Relaxed structures: HfPb on amorphous SiO2

The learned potential PET-MAD made the oxide and the electrode by melting and quenching. DFT then relaxed the atoms toward forces of 0.1 eV/Å.

A periodic stack of oxide and electrode (Hf23O68Pb23Si34), relaxed in r2SCAN:
148
Lattice="10.5 0 0 0 10.5 0 0 0 26.5268" pbc="T T T"
Si 7.327 8.165 0.013
O 6.733 6.663 0.138
O 5.064 4.555 0.366
Si 3.324 7.708 0.502
Si 4.921 2.993 0.759
O 9.105 3.159 0.838
O 6.438 2.44 0.907
Si 0.01 3.996 0.953
Si 5.676 5.878 1.07
O 1.302 3.067 1.278
O 4.455 6.899 1.329
O 7.278 8.941 1.435
Si 7.886 2.425 1.645
O 2.67 8.727 1.564
O 8.296 0.882 1.834
O 3.932 2.843 2.046
O 2.19 0.756 2.056
Si 2.384 2.351 2.243
O 10.284 5.032 2.174
O 6.463 5.431 2.412
Si 8.042 9.923 2.466
Si 2.522 9.823 2.724
O 9.47 9.275 2.82
O 7.632 3.145 3.088
Si 7.161 4.605 3.616
Si 10.078 5.509 3.699
O 1.398 9.268 3.738
O 3.818 10.059 3.686
O 2.076 2.74 3.777
O 10.49 7.049 3.781
O 7.178 10.085 3.819
Si 10.438 8.63 3.93
O 8.514 5.339 4.139
O 4.761 6.777 4.388
O 0.602 4.717 4.669
O 6.016 4.475 4.791
Si 1.885 3.8 4.974
O 10.478 1.002 5.057
O 3.289 4.622 5.153
Si 4.722 5.352 5.223
Si 3.917 10.232 5.3
O 9.92 8.96 5.441
Si 6.807 10.028 5.384
O 5.407 0.342 5.609
Si 5.056 7.684 5.728
O 6.477 8.46 5.766
O 2.659 0.56 5.875
O 3.881 8.751 5.99
Si 1.228 1.262 6.113
Si 9.693 10.436 6.053
O 8.09 0.114 6.233
O 1.505 2.845 6.247
O 4.974 6.279 6.661
O 0.328 0.352 7.271
Pb 1.612 5.65 8.215
Pb 4.051 3.273 8.284
Pb 7.425 4.107 8.422
Hf 4.849 6.107 9.014
Pb 6.323 1.313 9.166
Pb 10.012 7.701 9.374
Pb 0.397 3.004 9.466
Hf 0.853 10.399 9.627
Hf 5.442 9.092 10.173
Hf 2.414 7.656 10.6
Pb 3.415 1.355 10.721
Hf 7.554 6.615 10.728
Pb 8.399 9.961 10.71
Hf 2.791 4.586 10.947
Hf 5.493 3.867 11.102
Hf 0.044 5.484 11.424
Pb 8.261 3.589 11.551
Hf 4.888 6.769 11.831
Hf 10.265 1.489 11.982
Hf 6.24 1.196 12.558
Pb 1.353 9.728 12.702
Hf 9.657 7.853 12.817
Hf 4.176 9.416 12.894
Hf 6.826 8.65 13.003
Pb 1.284 3.588 13.319
Hf 2.156 6.786 13.453
Hf 7.386 5.704 13.702
Hf 3.607 1.824 13.782
Pb 4.425 4.721 13.779
Pb 8.623 0.203 14.297
Hf 9.066 3.229 14.502
Pb 10.284 5.907 15.038
Hf 0.9 1.18 15.119
Hf 4.918 7.335 15.111
Hf 6.135 3.003 15.348
Hf 5.681 10.478 15.309
Pb 2.733 9.453 15.719
Hf 2.397 4.559 15.907
Pb 7.915 8.036 16.04
Pb 3.437 1.963 16.956
Pb 8.59 1.628 17.073
Pb 7.85 4.986 17.067
Pb 2.745 6.911 17.634
Pb 4.868 4.665 17.839
Pb 5.339 8.59 17.933
Pb 5.906 1.134 18.509
O 10.231 7.05 19.35
O 0.687 1.597 19.951
O 0.187 4.36 20.09
O 1.397 9.383 20.235
Si 10.203 5.85 20.518
Si 0.381 8.095 20.478
Si 0.114 2.888 20.795
Si 1.351 0.412 20.885
O 9.084 2.56 21.133
O 9.57 8.732 21.193
O 8.772 5.697 21.288
O 2.713 1.153 21.443
O 0.771 6.771 21.425
O 6.56 2.423 21.817
O 3.58 6.512 21.974
O 6.383 6.784 21.96
O 8.212 0.197 22.057
Si 8.052 1.786 22.085
O 0.383 0.236 22.192
O 0.986 2.968 22.175
O 3.39 3.848 22.245
Si 2.516 2.475 22.425
Si 9.543 9.837 22.355
Si 7.72 6.011 22.479
Si 4.977 6.934 22.753
Si 3.338 5.265 23.054
O 7.158 4.687 23.205
Si 6.7 3.165 23.298
O 4.919 8.406 23.395
O 8.426 6.876 23.642
O 8.067 2.308 23.656
O 9.57 9.211 23.829
O 2.891 1.969 23.915
O 4.716 5.72 23.865
O 2.115 5.249 24.121
O 5.413 2.849 24.187
O 4.799 0.247 24.476
Si 9.427 7.765 24.531
Si 4.308 1.761 24.663
O 0.354 7.054 24.692
Si 5.022 9.19 24.797
Si 1.287 5.923 25.353
O 6.488 9.008 25.449
O 3.927 8.612 25.833
O 8.842 8.017 26.018
O 0.374 4.814 26.125
O 4.109 2.1 26.219
O 2.267 6.644 26.429

A periodic stack of oxide and electrode (Hf23O68Pb23Si34), relaxed in r2SCAN:
148
Lattice="10.5 0 0 0 10.5 0 0 0 27.8575" pbc="T T T"
O 5.21 1.429 0.09
Si 9.49 7.41 0.875
O 8.089 8.219 0.856
Si 6.607 8.795 1.037
O 3.139 0.165 1.073
O 10.49 8.507 1.468
Si 5.759 1.249 1.597
O 6.5 10.315 1.683
O 9.761 6.059 1.756
O 5.984 7.681 2.007
O 6.393 2.676 2.149
O 0.952 0.189 2.23
O 1.899 5.907 2.345
O 4.104 4.297 2.415
Si 2.524 0.551 2.565
O 4.453 1.528 2.648
Si 10.472 9.536 2.698
Si 0.369 5.511 2.833
Si 5.007 3.08 2.993
O 0.325 3.901 3.017
Si 3.255 5.504 3.155
O 9.014 10.142 3.173
O 2.099 1.989 3.28
O 4.264 6.71 3.507
Si 5.779 7.273 3.536
O 3.095 9.947 3.64
Si 0.766 2.651 3.966
O 0.555 8.791 4.007
O 9.889 1.831 4.233
O 0.004 6.132 4.276
O 6.795 6.193 4.257
O 6.022 8.621 4.411
Si 8.921 0.561 4.538
O 5.211 3.357 4.545
O 2.72 5.034 4.581
O 7.37 0.982 4.919
Si 3.361 9.938 5.246
O 4.488 0.641 5.389
O 1.323 3.044 5.453
Si 0.452 9.202 5.571
O 9.659 10.199 5.729
Si 6.039 0.864 5.918
Si 2.188 4.331 5.915
Si 7.145 6.03 5.869
Si 10.358 6.266 5.879
O 1.865 9.962 5.939
Si 5.737 8.625 6.027
O 4.098 8.677 6.014
Si 5.184 3.616 6.151
O 8.755 5.91 6.164
O 0.168 7.8 6.346
O 6.27 4.783 6.442
O 3.635 3.931 6.646
O 1.043 5.33 6.572
O 6.488 7.33 6.629
O 6.331 9.971 6.717
O 5.854 2.249 6.763
Pb 10.34 1.995 9.064
Pb 5.111 1.077 9.703
Pb 9.482 6.631 10.105
Pb 0.544 9.451 10.147
Pb 8.06 10.433 10.367
Pb 2.484 2.93 10.461
Pb 7.767 3.046 10.455
Pb 3.563 8.261 10.784
Pb 6.261 6.292 10.859
Hf 2.771 0.281 12.113
Pb 0.63 5.085 12.194
Hf 10.455 1.296 12.29
Hf 5.259 3.167 12.256
Hf 8.277 8.366 12.422
Hf 3.537 5.778 12.491
Pb 5.679 10.208 12.55
Hf 8.328 4.769 12.913
Hf 0.789 8.322 13.078
Hf 7.595 1.833 13.633
Hf 2.49 3.024 13.57
Pb 6.244 6.653 13.939
Hf 3.588 8.463 14.158
Pb 9.293 10.063 14.702
Hf 1.646 0.475 14.763
Hf 4.661 1.324 14.826
Hf 10.004 3.039 14.932
Hf 1.864 5.78 14.966
Hf 4.496 4.389 15.056
Hf 9.158 6.874 15.068
Hf 6.548 9.285 15.396
Hf 7.4 4.222 15.676
Hf 2.362 2.768 16.499
Pb 1.171 8.277 16.499
Hf 7.529 1.261 16.587
Hf 4.791 7.071 16.562
Hf 3.66 9.901 16.834
Pb 0.066 5.07 17.207
Pb 0.403 0.896 17.731
Pb 5.132 2.641 17.757
Pb 7.503 6.542 17.771
Hf 8.883 9.159 17.849
Pb 3.285 5.207 18.163
Pb 8.444 3.353 18.601
Pb 6.06 9.508 18.561
Pb 3.243 1.068 19.516
Pb 1.107 3.49 19.693
O 9.416 8.722 20.2
O 1.816 7.952 20.902
O 7.349 7.13 21.117
Si 0.357 8.609 21.153
O 4.604 7.691 21.421
O 0.63 10.165 21.467
O 2.985 5.706 21.641
Si 8.502 8.182 21.554
O 5.558 5.249 21.838
Si 3.036 7.317 21.795
Si 5.938 6.838 21.906
O 9.961 7.749 22.239
O 1.286 1.996 22.436
O 3.583 3.37 22.544
Si 4.11 4.892 22.5
O 7.808 9.124 22.705
Si 0.801 0.507 22.817
Si 2.182 3.034 23.301
O 2.8 7.63 23.384
O 6.247 7.238 23.452
O 1.332 4.384 23.642
O 9.992 0.422 23.827
O 1.757 10.258 23.935
O 4.173 5.507 24.011
Si 7.136 8.451 24.062
O 2.527 2.334 24.706
Si 3.373 6.772 24.664
O 10.245 6.068 24.937
O 6.142 9.394 24.939
O 8.286 7.845 25.028
Si 0.492 10.297 25.007
Si 1.011 5.062 25.098
O 2.209 6.07 25.548
O 0.135 8.822 25.535
Si 9.732 7.453 25.64
O 4.228 7.726 25.64
O 0.707 0.974 26.115
Si 1.665 2.315 26.077
O 0.895 3.77 26.129
Si 5.031 9.057 26.102
O 3.965 10.261 26.386
O 2.764 2.089 27.23
O 9.737 7.044 27.192
O 5.829 8.786 27.483
Si 3.732 0.839 27.591
